Relaxed structures: MnPd8

In MnPd8, the spins of the Mn atoms were started parallel, alternating in sign from one plane of Mn to the next, or absent. Indices refer to the conventional cell of the ordered crystal (I4/mmm). On the cubic axes of the simpler crystal in which Mn and Pd aren't told apart, (001) is of the type {100}, (110) is of the type {100} and (101) is of the type {311}. The atoms, the lattice and the sizes of the moments relaxed in each state.

MnPd8 (I4/mmm), spins ferromagnetic, relaxed in r2SCAN (doubtful):
{"group": "I4/mmm", "cell": {"a": 8.3, "c": 3.896}, "sites": [["Mn", "2a", 0, 0, 0], ["Pd", "8h", 0.1646, 0.1646, 0.5], ["Pd", "8i", 0, 0.3312, 0]]}

MnPd8 (I4/mmm), spins ferromagnetic, relaxed in HSE06 (doubtful):
{"group": "I4/mmm", "cell": {"a": 8.31, "c": 3.91}, "sites": [["Mn", "2a", 0, 0, 0], ["Pd", "8h", 0.1646, 0.1646, 0.5], ["Pd", "8i", 0, 0.3314, 0]]}

MnPd8 (I4/mmm), spins alternating (001) planes, relaxed in r2SCAN:
{"group": "I4/mmm", "cell": {"a": 8.29, "c": 3.896}, "sites": [["Mn", "2a", 0, 0, 0], ["Pd", "8h", 0.1648, 0.1648, 0.5], ["Pd", "8i", 0, 0.3312, 0]]}

MnPd8 (I4/mmm), spins alternating (001) planes, relaxed in HSE06:
{"group": "I4/mmm", "cell": {"a": 8.398, "c": 3.834}, "sites": [["Mn", "2a", 0, 0, 0], ["Pd", "8h", 0.1652, 0.1652, 0.5], ["Pd", "8i", 0, 0.3307, 0]]}

MnPd8 (started in I4/mmm), spins alternating (110) planes, relaxed in r2SCAN:
{"group": "Fmmm", "cell": {"a": 3.892, "b": 11.733, "c": 11.733}, "sites": [["Mn", "4a", 0, 0, 0], ["Pd", "8h", 0, 0.1646, 0.5], ["Pd", "8i", 0, 0, 0.3354], ["Pd", "16m", 0, 0.1656, 0.1656]]}

MnPd8 (started in I4/mmm), spins alternating (101) planes, relaxed in r2SCAN:
{"group": "C2/m", "cell": {"a": 9.168, "b": 8.301, "c": 3.883, "beta": 115.0}, "sites": [["Mn", "2a", 0, 0, 0], ["Pd", "4g", 0, 0.3313, 0], ["Pd", "4i", 0.1688, 0.5, 0.6688], ["Pd", "8j", 0.1647, 0.1647, 0.6648]]}

MnPd8 (started in I4/mmm), spins alternating (101) planes, relaxed in HSE06 (doubtful):
{"group": "C2/m", "cell": {"a": 9.189, "b": 8.321, "c": 7.81, "beta": 115.12}, "sites": [["Mn", "2a", 0, 0, 0], ["Mn", "2c", 0, 0, 0.5], ["Pd", "4g", 0, 0.3316, 0], ["Pd", "4h", 0, 0.3312, 0.5], ["Pd", "4i", 0.1685, 0.5, 0.3348], ["Pd", "4i", 0.1685, 0.5, 0.8338], ["Pd", "8j", 0.1644, 0.1648, 0.3327], ["Pd", "8j", 0.1652, 0.1648, 0.8321]]}

MnPd8 (I4/mmm), no spin, relaxed in r2SCAN:
{"group": "I4/mmm", "cell": {"a": 8.237, "c": 3.835}, "sites": [["Mn", "2a", 0, 0, 0], ["Pd", "8h", 0.1617, 0.1617, 0.5], ["Pd", "8i", 0, 0.3279, 0]]}

MnPd8 (I4/mmm), no spin, relaxed in HSE06:
{"group": "I4/mmm", "cell": {"a": 8.281, "c": 3.827}, "sites": [["Mn", "2a", 0, 0, 0], ["Pd", "8h", 0.1624, 0.1624, 0.5], ["Pd", "8i", 0, 0.3292, 0]]}
